Relaxed point defects in ZrO2 (P21/c)

Each is one defect in a periodic cell, named by the atoms that it adds and removes. Nearby atoms may have rearranged, and its site needn't be the most stable one. Unless it was free, the lattice is the bulk crystal's, which may come from another functional.

One interstitial Ne atom (NeO48Zr24), relaxed in r2SCAN with the lattice free:
73
Lattice="-6.051 -5.2339 5.3056 -6.0468 5.2277 5.3044 8.6876 0.006 -21.146" pbc="T T T"
O 5.206 0.9 -17.693
Zr 6.968 -0.225 -17.472
Zr 4.009 -2.844 -16.975
Zr 3.974 2.399 -16.942
O 2.894 -1.266 -15.713
O 2.87 3.979 -15.748
Ne 5.89 0.123 -15.469
O 4.606 1.877 -14.943
Zr 3.502 0.219 -14.25
O 1.984 -3.901 -13.36
O 1.95 1.331 -13.305
O 2.401 -1.343 -13.063
O 2.471 3.874 -13.111
O -0.881 0.839 -12.384
O 4.312 0.892 -12.393
Zr 0.845 -0.232 -12.071
O -0.271 3.397 -11.446
O -0.34 -1.752 -11.349
O 1.539 1.267 -10.672
O 1.99 -1.257 -10.422
O -1.28 1.685 -9.786
Zr 0.406 -2.362 -9.433
Zr 0.415 2.801 -9.449
Zr -2.493 0.226 -9.039
Zr 2.68 0.218 -9.029
O -0.749 -0.848 -8.721
O -0.946 4.108 -8.524
O 1.098 1.341 -8.048
O 1.556 -1.353 -7.791
O -1.717 0.918 -7.125
Zr -0.016 -0.215 -6.801
Zr -2.941 -2.842 -6.358
Zr -2.9 2.41 -6.377
O -1.224 -1.716 -6.077
O -1.236 3.561 -5.963
O -4.403 1.318 -5.44
O 0.66 1.278 -5.41
O -4.046 -1.268 -5.153
O 1.119 -1.276 -5.161
O -2.173 -3.513 -4.458
O -2.127 1.707 -4.455
Zr -0.451 -2.398 -4.168
Zr -0.437 2.845 -4.144
Zr -3.352 0.234 -3.758
O -1.655 -0.899 -3.439
O -4.983 1.321 -2.784
O -4.508 -1.344 -2.519
O -2.624 -4.346 -1.808
O -2.629 0.888 -1.833
Zr -6.072 -0.263 -1.491
Zr -0.893 -0.219 -1.537
Zr -3.816 -2.836 -1.095
Zr -3.824 2.38 -1.096
O -2.096 -1.731 -0.808
O -5.397 1.268 -0.1
O -4.907 -1.274 0.142
O -3.061 -3.499 0.827
O -3.058 1.72 0.81
Zr -4.257 0.23 1.552
O -2.514 -0.876 1.814
O -7.711 -0.907 1.908
O -5.83 -3.9 2.543
O -5.839 1.333 2.549
O -5.352 -1.343 2.787
O -5.367 3.872 2.781
Zr -6.945 -0.235 3.789
O -8.151 -1.735 4.514
O -6.28 -3.955 5.168
O -6.302 1.26 5.189
Zr -7.387 -2.402 6.406
Zr -7.376 2.822 6.397
Zr -10.301 0.207 6.848
O -8.589 -0.903 7.143
